Relaxed structures: amorphous SiO2/HfO2 with an oxide layer of 75% Zr and 25% Cs

Each slab has the added oxide between SiO2 below and HfO2 above. Learned potentials melted, quenched and relaxed it. DFT then relaxed only its middle, for up to 12 steps.

A slab (Cs2Hf24O109Si24Zr6), relaxed in r2SCAN:
165
Lattice="10.5 0 0 0 10.5 0 0 0 30" pbc="T T F"
O 9.397 2.346 5.497
O 0.727 4.237 5.53
O 8.346 4.826 5.504
Si 9.644 3.925 5.899
O 1.41 1.772 5.967
O 10.32 10.194 5.988
O 6.551 6.678 6.11
O 3.377 3.662 6.174
Si 10.37 1.303 6.283
Si 1.814 3.294 6.377
O 2.364 9.515 6.492
Si 7.235 5.285 6.62
O 4.699 8.564 6.716
O 6.019 4.172 6.765
Si 0.819 9.331 6.942
O 4.219 6.012 7.035
Si 5.361 7.169 7.102
Si 4.443 4.417 7.158
O 0.429 7.787 7.271
O 9.6 4.135 7.486
Si 3.451 9.07 7.62
O 9.992 1.498 7.864
O 1.483 3.366 7.975
O 7.773 5.666 8.13
O 0.869 9.965 8.443
O 2.749 7.837 8.458
Si 0.24 4.218 8.604
Si 1.226 7.245 8.619
O 5.928 7.349 8.63
O 4.053 10.207 8.623
O 4.112 3.984 8.683
O 0.948 5.666 8.716
Si 10.428 0.563 9.118
Si 7.264 6.736 9.227
O 8.865 0.154 9.435
O 8.166 8.049 9.435
O 0.42 7.809 9.884
O 4.803 1.554 10.098
Si 4.289 3.103 10.066
O 0.06 3.68 10.114
Si 4.793 10.422 10.101
Si 8.034 9.484 10.192
O 0.739 1.253 10.34
O 6.41 9.931 10.293
O 2.758 3.064 10.647
O 6.936 5.96 10.572
Si 1.19 2.733 10.864
O 5.456 3.772 11.001
O 3.851 9.787 11.313
Si 10.41 8.233 11.363
O 9.123 9.294 11.406
Si 5.976 5.21 11.645
O 4.532 5.934 11.813
O 1.248 9.015 11.862
O 9.872 6.944 12.115
Cs 8.264 2.461 12.31
O 0.935 2.912 12.449
Si 2.75 9.17 12.422
O 6.929 5.148 12.926
O 3.2 7.709 12.998
O 2.228 5.153 13.089
Si 3.552 6.128 13.087
Si 1.017 4.123 13.562
Zr 8.549 6.554 13.587
O 7.822 8.361 13.596
O 2.572 10.207 13.676
O 10.084 4.827 13.761
O 4.404 5.696 14.398
O 0.003 9.941 14.419
O 7.462 0.798 14.528
Cs 3.899 2.125 14.47
Zr 8.572 9.652 14.918
Si 1.521 9.933 14.973
O 1.245 3.51 15.06
O 9.772 6.999 15.064
O 6.165 3.709 15.413
O 6.771 6.396 15.449
Si 5.606 5.216 15.457
O 2.093 8.547 15.558
O 9.091 3.022 15.725
Zr 10.424 5.332 15.92
O 1.575 0.626 16.111
Zr 7.238 1.97 16.121
O 7.875 8.567 16.429
Zr 0.12 2.151 16.493
O 5.529 0.966 16.613
O 5.196 8.211 16.601
O 8.96 0.618 16.68
O 1.755 5.995 16.719
Zr 3.288 7.478 16.709
Si 6.674 7.554 16.661
O 8.739 5.338 16.845
O 4.803 5.556 16.822
O 0.429 3.815 17.803
O 2.979 8.978 18.125
O 6.872 6.921 18.239
O 7.18 1.647 18.373
Hf 5.366 0.322 18.473
O 0.102 1.368 18.475
O 3.417 4.032 18.521
O 10.467 9.325 18.459
O 3.41 1.144 18.592
O 6.811 4.294 18.578
O 3.403 6.581 18.63
O 6.995 9.614 18.586
Hf 8.782 0.06 18.736
Hf 1.703 5.278 18.728
Hf 8.505 5.466 18.739
O 10.398 6.387 18.7
Hf 1.701 10.452 18.778
Hf 5.048 5.234 18.872
Hf 3.427 2.641 19.994
Hf 0.012 2.698 20.022
Hf 6.971 2.815 20.017
O 8.867 3.873 19.968
Hf 10.424 7.948 20.012
Hf 6.873 8.15 20.029
O 5.023 9.172 19.953
Hf 3.384 8.018 20.053
O 1.622 3.848 20.245
O 5.349 1.366 20.31
O 8.717 9.112 20.258
O 1.692 9.155 20.336
O 8.748 1.339 20.424
O 5.136 3.822 20.354
O 5.252 6.626 20.437
O 8.5 6.655 20.441
O 1.675 1.299 20.466
O 1.698 6.587 20.47
O 3.442 2.49 22.112
O 6.942 2.492 22.113
O 10.435 2.494 22.114
O 3.441 7.742 22.124
O 6.942 7.744 22.125
O 10.434 7.745 22.126
O 3.444 5.217 22.315
O 6.945 5.217 22.317
O 10.444 5.219 22.32
O 3.443 10.463 22.309
O 6.944 10.464 22.312
O 10.442 10.466 22.312
Hf 1.693 1.079 22.595
Hf 5.195 1.078 22.595
Hf 8.692 1.082 22.598
Hf 1.693 6.332 22.609
Hf 5.195 6.33 22.609
Hf 8.693 6.335 22.612
Hf 3.444 3.741 23.698
Hf 6.944 3.741 23.7
Hf 10.443 3.743 23.701
Hf 3.443 8.997 23.704
Hf 6.943 8.996 23.707
Hf 10.442 8.998 23.708
O 1.692 2.449 24.066
O 5.193 2.448 24.067
O 8.691 2.449 24.072
O 1.697 4.889 24.132
O 5.194 4.888 24.131
O 8.695 4.89 24.133
O 1.69 7.702 24.079
O 5.192 7.701 24.081
O 8.69 7.702 24.087
O 1.694 10.144 24.126
O 5.192 10.144 24.127
O 8.693 10.146 24.129

A slab (Cs2Hf24O109Si24Zr6), relaxed in r2SCAN:
165
Lattice="10.5 0 0 0 10.5 0 0 0 30" pbc="T T F"
O 9.19 0.723 5.435
O 6.332 1.3 5.415
O 3.861 0.31 5.578
O 1.359 10.039 5.661
O 3.289 8.157 5.841
O 3.444 5.372 5.994
Si 7.74 1.018 6.189
Si 2.856 9.693 6.224
Si 10.483 0.13 6.306
Si 4.929 1.329 6.268
O 4.402 2.863 6.348
Si 3.821 6.833 6.621
O 5.456 6.79 6.638
Si 3.469 4.04 6.944
O 7.414 4.981 6.907
O 1.947 3.514 6.994
O 8.003 7.577 7.004
O 7.447 10.14 6.971
O 9.841 3.925 7.142
O 0.426 1.409 7.176
O 7.867 2.301 7.175
O 9.927 9.384 7.18
Si 6.879 6.454 7.332
Si 0.567 2.962 7.568
Si 8.284 3.799 7.603
Si 8.409 9.022 7.609
O 5.157 0.792 7.802
O 3.045 9.826 7.854
O 3.082 6.84 8.099
O 3.98 4.497 8.449
O 5.314 8.679 8.622
Si 4.472 10.071 8.627
O 6.716 6.516 8.952
O 0.556 2.949 9.186
O 8.104 3.951 9.195
O 8.279 9.181 9.201
Si 3.312 5.722 9.26
Si 6.651 9.02 9.8
O 1.97 5.081 9.901
Si 7.523 5.353 9.886
O 3.853 0.035 10.055
Si 1.55 3.554 10.347
O 6.562 0.035 10.383
O 2.81 2.521 10.373
O 4.29 6.272 10.38
O 8.8 6.096 10.561
O 6.553 4.74 11.019
O 6.192 8.057 11.015
Si 3.538 1.252 11.075
Si 4.847 7.243 11.537
Cs 0.737 9.001 11.471
O 4.987 1.707 11.629
O 7.504 2.276 11.575
Si 6.465 1.024 11.687
O 0.973 3.737 11.86
O 3.64 8.113 12.134
Si 7.175 3.752 12.176
Si 9.086 5.969 12.182
O 2.594 0.698 12.283
O 0.183 6.102 12.466
O 8.578 4.465 12.616
O 5.346 6.404 12.847
O 8.271 7.142 12.888
Si 1.171 4.892 13.036
O 6.791 0.257 13.059
O 2.691 5.492 13.2
O 6.16 3.624 13.403
O 2.949 2.867 13.565
Si 2.867 1.281 13.822
Zr 4.362 4.203 14.048
Zr 3.445 7.399 14.112
O 4.258 0.664 14.329
Zr 6.793 7.113 14.261
O 2.222 8.917 14.39
O 0.595 4.574 14.531
O 5.158 8.444 14.73
Zr 5.93 10.306 14.831
O 1.711 0.888 14.9
O 7.77 8.812 15.127
O 10.35 9.672 15.084
Cs 9.098 2.208 15.218
O 4.654 5.919 15.176
O 7.608 5.761 15.275
Si 1.451 9.847 15.467
O 4.292 3.35 15.818
O 2.316 6.669 15.824
Si 9.255 8.741 15.853
O 9.838 7.231 15.995
Hf 0.593 5.664 16.22
O 6.112 0.889 16.443
O 6.887 3.727 16.839
O 1.857 9.586 17.013
Hf 3.869 5.863 17.095
Zr 7.534 5.518 17.246
Zr 5.373 2.593 17.271
O 9.094 9.439 17.29
O 9.582 4.719 17.392
O 5.853 6.713 17.431
O 1.957 4.797 17.474
O 4.38 4.353 18.319
O 3.718 7.397 18.372
O 3.906 1.885 18.655
O 8.019 1.963 18.698
O 7.937 7.148 18.737
O 0.556 7.68 18.8
O 0.657 2.604 18.903
Hf 2.358 8.76 18.895
Hf 2.588 3.587 19.012
Hf 5.769 8.101 19.026
Hf 9.249 3.52 19.076
Hf 9.212 8.73 19.099
O 7.458 4.607 19.267
O 4.426 9.579 19.458
O 7.238 9.582 19.487
O 2.075 10.456 19.929
O 9.687 10.375 20.131
O 2.121 4.978 20.247
Hf 4.042 0.86 20.344
Hf 7.734 0.899 20.294
Hf 0.659 1.249 20.431
O 9.706 5.047 20.364
Hf 7.895 6.093 20.496
Hf 0.826 6.395 20.463
O 5.891 1.665 20.733
O 6.096 7.245 20.725
O 2.22 7.807 20.814
O 2.494 2.291 20.859
O 9.347 2.32 20.891
O 9.384 7.553 20.9
O 0.674 1.075 22.526
O 4.171 1.076 22.527
O 7.673 1.075 22.527
O 0.675 6.326 22.53
O 4.172 6.325 22.531
O 7.67 6.327 22.531
O 0.672 3.597 22.719
O 4.173 3.597 22.723
O 7.673 3.597 22.721
O 0.672 8.847 22.721
O 4.175 8.849 22.72
O 7.671 8.847 22.724
Hf 2.422 2.479 23.011
Hf 5.922 2.48 23.012
Hf 9.422 2.479 23.011
Hf 2.423 7.73 23.014
Hf 5.921 7.728 23.017
Hf 9.422 7.729 23.015
Hf 0.673 5.063 24.109
Hf 4.172 5.063 24.112
Hf 7.672 5.063 24.11
Hf 0.673 10.314 24.107
Hf 4.174 10.314 24.109
Hf 7.673 10.313 24.11
O 2.421 1.103 24.484
O 5.923 1.097 24.479
O 9.422 1.099 24.48
O 2.42 3.912 24.538
O 5.923 3.908 24.541
O 9.423 3.91 24.538
O 5.919 6.348 24.486
O 2.422 6.354 24.487
O 9.423 6.35 24.484
O 2.424 9.163 24.537
O 5.922 9.157 24.546
O 9.423 9.159 24.542

A slab (Cs2Hf24O109Si24Zr6), relaxed in r2SCAN:
165
Lattice="10.5 0 0 0 10.5 0 0 0 29" pbc="T T F"
O 3.067 4.83 5.05
O 4.667 7.1 5.118
O 5.625 4.54 5.17
O 2.52 8.545 5.245
O 5.421 1.825 5.43
O 1.335 2.779 5.459
O 0.708 10.421 5.502
Si 4.436 5.567 5.564
O 0.04 7.7 5.579
O 4.965 9.688 5.562
O 9.241 5.176 5.69
O 7.597 3.036 5.929
Si 4.02 8.399 5.854
O 3.071 0.876 5.951
Si 5.995 3.208 6.034
Si 1.106 8.886 5.962
Si 1.522 1.25 6.065
Si 2.011 4.146 6.092
Si 4.64 0.647 6.196
Si 10.241 6.297 6.357
O 1.077 5.396 6.545
Si 8.636 4.002 6.659
O 4.352 5.691 7.184
O 9.753 3.099 7.4
O 2.792 3.655 7.445
O 3.855 8.33 7.484
O 1.115 1.322 7.61
O 5.402 3.393 7.559
O 1.316 8.785 7.589
O 5.012 0.699 7.78
O 7.817 4.798 7.816
O 9.558 6.74 7.777
Si 4.153 4.334 8.043
Si 10.461 2.067 8.418
Si 2.661 8.774 8.506
O 8.244 9.302 8.515
Si 8.626 5.834 8.745
O 2.977 10.267 9.016
O 9.529 0.951 9.105
Si 4.268 0.684 9.258
Si 8.244 0.098 9.54
O 3.771 2.167 9.627
O 0.515 2.976 9.613
O 4.197 4.653 9.612
O 7.708 6.918 9.562
O 7.061 1.148 9.841
O 9.669 5.189 9.825
Si 8.565 8.29 9.798
O 2.348 8.007 9.886
O 10.036 7.754 10.257
O 8.351 3.203 10.351
Si 9.869 3.729 10.47
Si 4.208 3.37 10.62
O 4.929 0.171 10.698
O 8.297 9.559 10.843
Si 7.152 2.318 10.99
O 5.734 3.091 11.117
Si 2.469 8.418 11.455
O 3.112 3.606 11.762
Si 10.421 7.237 11.753
O 3.647 7.39 11.894
O 10.413 3.421 11.974
O 0.799 5.899 12.041
O 2.866 9.911 11.959
O 1.036 8.33 12.241
Si 4.374 10.486 12.237
O 6.281 6.956 12.407
O 7.698 1.915 12.468
O 7.971 4.863 12.555
O 9.017 7.26 12.584
Zr 1.651 4.328 12.906
Si 4.884 7.617 12.92
Si 7.69 6.388 13.01
O 5.164 9.239 12.973
O 4.335 1.213 13.286
Zr 8.811 3.334 13.429
O 4.286 7.059 14.305
O 0.205 3.97 14.387
O 2.95 4.219 14.487
O 7.549 6.42 14.592
Zr 4.228 2.294 15.088
O 8.173 3.477 15.233
Cs 1.924 9.257 15.213
Cs 7.157 9.465 15.271
O 5.35 4.108 15.523
Zr 3.979 5.639 15.716
O 2.58 1.654 16.007
Zr 7.215 5.077 16.044
O 5.547 1.356 16.137
Zr 0.372 4.72 16.293
O 1.974 6.077 16.279
O 5.712 6.513 16.419
O 9.29 5.851 16.456
O 0.149 3.111 17.593
O 4.044 2.809 17.927
O 3.938 0.252 18.045
O 7.596 0.29 17.992
O 0.447 0.474 17.99
Hf 2.362 1.534 18.049
O 7.491 2.811 17.969
O 3.904 5.481 17.981
O 3.901 7.994 18.026
O 7.489 7.981 18.047
O 0.456 8.059 17.959
O 7.361 5.462 18.096
Hf 5.745 1.579 18.179
O 0.503 5.566 18.282
Hf 9.184 1.618 18.361
Hf 2.192 6.851 18.41
Hf 5.677 6.885 18.41
Hf 9.227 6.878 18.397
O 2.122 3.032 19.507
Hf 3.957 4.139 19.521
Hf 0.484 9.517 19.512
Hf 7.471 9.457 19.541
Hf 0.444 4.126 19.635
Hf 7.418 4.114 19.602
Hf 3.931 9.449 19.564
O 5.702 3.04 19.762
O 9.237 3.012 19.835
O 2.165 8.324 19.83
O 5.706 8.368 19.811
O 9.251 8.37 19.813
O 5.751 0.36 19.93
O 2.207 0.348 19.952
O 9.23 0.382 19.997
O 2.277 5.563 20.038
O 5.654 5.568 20.008
O 9.146 5.588 20.003
O 0.46 4.446 21.676
O 3.957 4.444 21.677
O 7.457 4.445 21.675
O 0.459 9.696 21.674
O 3.957 9.694 21.675
O 7.459 9.695 21.673
O 0.46 1.722 21.869
O 3.959 1.722 21.87
O 7.458 1.721 21.868
O 0.459 6.972 21.869
O 3.959 6.97 21.872
O 7.46 6.971 21.868
Hf 2.208 0.609 22.159
Hf 5.708 0.608 22.158
Hf 9.209 0.609 22.157
Hf 2.208 5.858 22.161
Hf 5.708 5.857 22.16
Hf 9.209 5.858 22.16
Hf 0.46 3.194 23.258
Hf 3.959 3.193 23.26
Hf 7.459 3.193 23.259
Hf 0.459 8.445 23.259
Hf 3.96 8.444 23.26
Hf 7.46 8.444 23.256
O 2.206 4.489 23.636
O 5.708 4.489 23.635
O 9.209 4.487 23.632
O 2.207 9.739 23.633
O 5.71 9.739 23.632
O 9.207 9.738 23.63
O 2.21 2.046 23.683
O 5.709 2.048 23.683
O 9.208 2.046 23.682
O 2.209 7.297 23.685
O 5.71 7.299 23.682
O 9.209 7.297 23.684

A slab (Cs2Hf24O109Si24Zr6), relaxed in r2SCAN:
165
Lattice="10.5 0 0 0 10.5 0 0 0 30" pbc="T T F"
O 4.816 9.271 5.482
O 5.303 1.534 5.609
O 2.946 6.941 5.705
O 7.318 10.379 5.694
O 1.127 8.597 5.796
O 5.71 4.229 5.91
Si 5.718 0.02 6.056
O 1.994 0.681 6.126
O 5.503 6.865 6.19
Si 4.252 7.87 6.198
O 0.053 6.23 6.273
O 7.854 5.862 6.408
Si 1.434 7.113 6.391
O 9.991 10.393 6.399
Si 5.011 2.874 6.491
O 3.381 3.003 6.457
O 0.699 2.908 6.566
Si 1.025 9.971 6.625
Si 8.499 0.38 6.705
O 8.59 2.023 6.683
Si 6.28 5.552 6.697
Si 2.096 2.129 6.882
Si 9.253 5.872 7.24
Si 9.8 2.844 7.413
O 5.594 0.103 7.679
O 3.852 8.416 7.665
O 9.397 4.352 7.779
O 5.571 2.79 8.035
O 1.685 7.072 8.011
O 8.112 10.235 8.149
O 1.512 9.627 8.155
O 6.005 5.307 8.298
O 2.183 1.842 8.486
O 9.069 6.907 8.504
Si 2.499 8.381 8.547
O 10.091 1.973 8.749
Si 6.66 10.375 8.861
Si 5.738 3.947 9.174
O 4.104 4.163 9.492
Si 1.051 1.956 9.617
O 6.335 8.972 9.635
O 6.654 1.012 9.995
Si 9.426 7.574 9.954
O 9.77 9.178 9.952
O 2.617 8.077 10.119
O 1.691 3.188 10.509
O 0.242 6.794 10.529
O 0.837 0.732 10.637
O 6.436 3.799 10.615
Si 3.106 4.044 10.741
O 8.091 7.476 10.88
Si 1.805 6.968 11.032
O 2.529 5.525 11.099
Si 6.742 8.38 11.103
Si 10.082 10.303 11.087
O 8.874 0.889 11.39
Si 7.245 0.814 11.499
O 4.086 3.342 11.875
O 6.996 9.787 12.027
Si 5.738 3.406 12.109
O 5.684 7.718 12.073
O 6.465 1.92 12.375
O 10.432 9.538 12.443
O 1.76 7.599 12.501
Cs 9.847 3.642 12.645
O 6.076 4.326 13.338
Si 0.512 8.269 13.289
O 9.849 7.159 13.48
Zr 5.777 8.621 13.988
O 8.454 5.26 14.469
O 3.967 8.547 14.634
O 0.979 8.82 14.696
Si 9.434 6.443 14.919
O 6.535 7.101 14.928
O 1.17 3.38 15.031
O 6.503 10.264 14.982
Cs 3.595 1.238 15.255
Zr 6.683 4.705 15.334
O 2.827 5.728 15.535
O 9.034 2.201 15.591
O 0.283 5.829 15.565
Si 1.533 4.811 15.738
O 6.335 2.814 15.827
O 9.034 7.686 15.937
Zr 7.393 1.146 16.177
Zr 3.443 7.561 16.329
Hf 0.053 9.171 16.413
O 0.977 0.55 16.59
Zr 0.118 2.408 16.679
O 5.384 5.556 16.748
O 8.903 10.29 16.747
O 7.962 5.397 16.962
Zr 6.961 7.378 16.958
O 5.11 8.161 17.121
O 2.063 8.778 17.207
O 1.516 4.189 17.267
O 7.27 1.204 18.317
O 9.744 3.414 18.299
O 7.346 8.813 18.389
O 3.114 1.094 18.495
O 3.28 6.499 18.534
O 10.306 8.912 18.477
O 10.402 1.039 18.726
Hf 5.098 5.249 18.72
Hf 1.625 10.351 18.709
O 10.414 6.059 18.816
Hf 8.523 4.988 18.916
O 6.817 6.446 18.857
Hf 8.684 10.229 18.878
O 6.536 3.88 19.028
Hf 1.771 5.09 19.06
O 3.655 3.942 19.198
Hf 3.242 2.201 20.132
Hf 6.93 2.251 20.092
O 1.814 8.823 20.061
Hf 10.222 2.434 20.19
O 1.419 3.519 20.221
Hf 10.386 7.611 20.162
Hf 6.908 7.892 20.249
Hf 3.508 7.718 20.266
O 5.12 8.816 20.257
O 8.572 3.584 20.489
O 8.721 8.894 20.498
O 1.595 0.988 20.636
O 8.566 1.015 20.604
O 5.111 1.508 20.594
O 4.996 6.201 20.631
O 8.635 6.347 20.61
O 1.654 6.353 20.699
O 3.356 2.224 22.297
O 6.852 2.22 22.298
O 10.357 2.219 22.303
O 3.358 7.473 22.305
O 6.854 7.47 22.308
O 10.353 7.469 22.307
O 3.351 4.947 22.5
O 6.852 4.946 22.499
O 10.357 4.942 22.498
O 3.352 10.198 22.502
O 6.855 10.192 22.497
O 10.353 10.194 22.494
Hf 1.603 0.81 22.784
Hf 5.105 0.807 22.785
Hf 8.603 0.808 22.784
Hf 1.604 6.058 22.792
Hf 5.103 6.06 22.792
Hf 8.606 6.059 22.79
Hf 3.353 3.47 23.884
Hf 6.852 3.472 23.882
Hf 10.354 3.473 23.885
Hf 3.353 8.723 23.889
Hf 6.855 8.721 23.889
Hf 10.354 8.726 23.887
O 1.611 2.177 24.257
O 5.105 2.177 24.257
O 8.597 2.18 24.255
O 1.602 4.617 24.317
O 5.099 4.617 24.313
O 8.605 4.619 24.31
O 1.61 7.43 24.261
O 5.104 7.427 24.267
O 8.606 7.429 24.263
O 1.599 9.87 24.311
O 5.105 9.867 24.311
O 8.605 9.871 24.311

A slab (Cs2Hf24O109Si24Zr6), relaxed in r2SCAN:
165
Lattice="10.5 0 0 0 10.5 0 0 0 30" pbc="T T F"
O 3.835 1.949 5.489
O 5.42 7.312 5.488
O 7.179 9.641 5.649
O 4.566 9.791 5.571
O 4.214 4.76 5.736
O 2.009 0.063 5.923
O 2.869 7.014 6.027
O 0.617 8.298 5.979
O 9.753 10.49 5.981
Si 3.579 0.453 6.132
O 0.619 5.64 6.115
Si 5.799 8.831 6.054
Si 4.319 6.324 6.231
O 7.817 1.751 6.338
Si 3.627 3.347 6.335
Si 8.202 0.136 6.461
O 2.006 3.444 6.513
Si 0.658 9.84 6.477
O 9.778 3.491 6.623
Si 1.352 7.005 6.575
Si 0.667 4.243 6.945
Si 8.435 2.931 7.323
O 5.976 8.555 7.647
O 3.978 0.544 7.71
O 4.425 3.103 7.731
O 7.401 4.099 7.846
O 4.625 6.351 7.834
O 0.725 9.852 8.086
O 8.092 10.269 8.056
O 1.272 7.04 8.209
O 0.771 4.534 8.544
Si 4.677 1.736 8.569
O 8.822 2.155 8.69
Si 5.634 7.336 8.66
O 6.238 1.427 8.893
Si 7.788 0.97 9.104
O 6.863 6.361 9.11
Si 7.241 4.796 9.311
Si 1.178 5.872 9.337
Si 1.235 9.871 9.596
O 2.78 9.409 9.675
O 3.849 1.914 9.933
O 5.061 8.07 9.974
O 2.603 5.607 10.055
O 6.145 4.002 10.211
O 8.611 4.711 10.165
O 1.056 0.849 10.296
O 0.129 6.217 10.492
O 0.318 8.878 10.501
O 7.93 0.563 10.667
Si 3.87 8.849 10.748
Si 9.275 5.735 11.234
Si 3.171 6.073 11.486
O 8.26 6.935 11.581
O 3.122 7.687 11.586
O 4.634 5.465 11.69
O 4.331 10.092 11.666
Zr 3.81 1.503 11.783
Si 5.685 4.216 11.76
Si 0.815 1.141 11.894
Si 0.12 8.972 12.102
Si 8.506 0.484 12.188
O 9.784 1.536 12.24
O 1.99 2.088 12.44
O 5.066 2.861 12.367
O 9.118 9.48 12.449
O 1.093 10.188 12.628
O 6.817 4.781 12.735
O 9.718 5.022 12.653
O 2.245 5.62 12.732
O 0.511 7.676 12.938
Zr 6.929 6.743 13.097
O 5.448 7.923 13.291
O 7.488 0.714 13.401
Si 1.64 6.77 13.706
Si 9.658 5.514 14.197
O 8.562 6.74 14.389
O 2.736 7.64 14.444
O 0.654 5.945 14.723
Hf 4.631 7.795 15.194
Zr 6.79 0.44 15.304
O 9.088 4.536 15.333
O 6.025 6.301 15.261
O 5.57 1.934 15.605
O 5.533 9.484 15.605
Cs 1.083 3.057 15.983
Cs 10.498 9.032 15.955
Hf 7.673 5.786 16.237
O 8.068 0.553 16.792
O 8.265 7.445 17.042
O 3.642 7.573 16.978
O 7.216 4.072 17.179
Zr 5.527 2.909 17.28
O 3.901 4.021 17.389
O 4.588 1.577 18.574
O 9.539 2.414 18.691
O 1.616 5.819 18.72
Zr 2.845 7.63 18.725
O 9.518 9.33 18.715
O 1.706 9.483 18.737
O 9.4 5.723 18.799
Hf 8.348 0.555 18.861
O 6.956 2.292 18.879
O 6.879 5.888 18.862
O 6.997 9.407 18.899
O 1.98 2.354 18.993
Zr 8.211 7.627 19.018
Hf 8.301 4.029 19.139
Hf 2.953 4.309 19.139
Hf 3.068 0.47 19.388
O 4.135 9.106 19.396
O 4.008 6.211 19.623
Hf 0.38 2.348 20.337
O 4.582 3.877 20.252
Hf 0.33 9.317 20.33
Hf 5.65 2.172 20.438
Hf 5.724 5.695 20.424
Hf 0.306 5.854 20.352
Hf 5.765 9.454 20.447
O 9.749 0.616 20.453
O 9.74 4.045 20.644
O 9.63 7.586 20.561
O 7.046 0.594 20.829
O 7.034 4.049 20.835
O 1.677 7.617 20.765
O 6.685 7.591 20.822
O 1.72 0.547 20.888
O 4.432 0.615 20.893
O 1.747 4.173 20.856
O 0.563 2.329 22.525
O 5.808 2.345 22.524
O 0.567 5.832 22.526
O 5.812 5.835 22.524
O 0.56 9.338 22.52
O 5.81 9.332 22.517
O 3.087 2.339 22.724
O 8.337 2.338 22.719
O 3.09 5.836 22.72
O 8.342 5.833 22.713
O 3.087 9.337 22.712
O 8.334 9.334 22.723
Hf 1.972 0.586 23.006
Hf 7.224 0.587 23.006
Hf 1.974 4.087 23.011
Hf 7.221 4.087 23.009
Hf 1.974 7.587 23.004
Hf 7.223 7.582 23.005
Hf 4.558 2.338 24.11
Hf 9.808 2.334 24.107
Hf 4.559 5.837 24.109
Hf 9.807 5.833 24.107
Hf 4.558 9.336 24.1
Hf 9.81 9.334 24.105
O 0.601 0.582 24.479
O 3.411 0.585 24.531
O 5.85 0.588 24.472
O 8.661 0.587 24.533
O 0.601 4.082 24.481
O 3.41 4.09 24.541
O 5.852 4.09 24.484
O 8.66 4.087 24.535
O 0.601 7.589 24.473
O 3.411 7.59 24.53
O 5.852 7.587 24.476
O 8.661 7.58 24.533
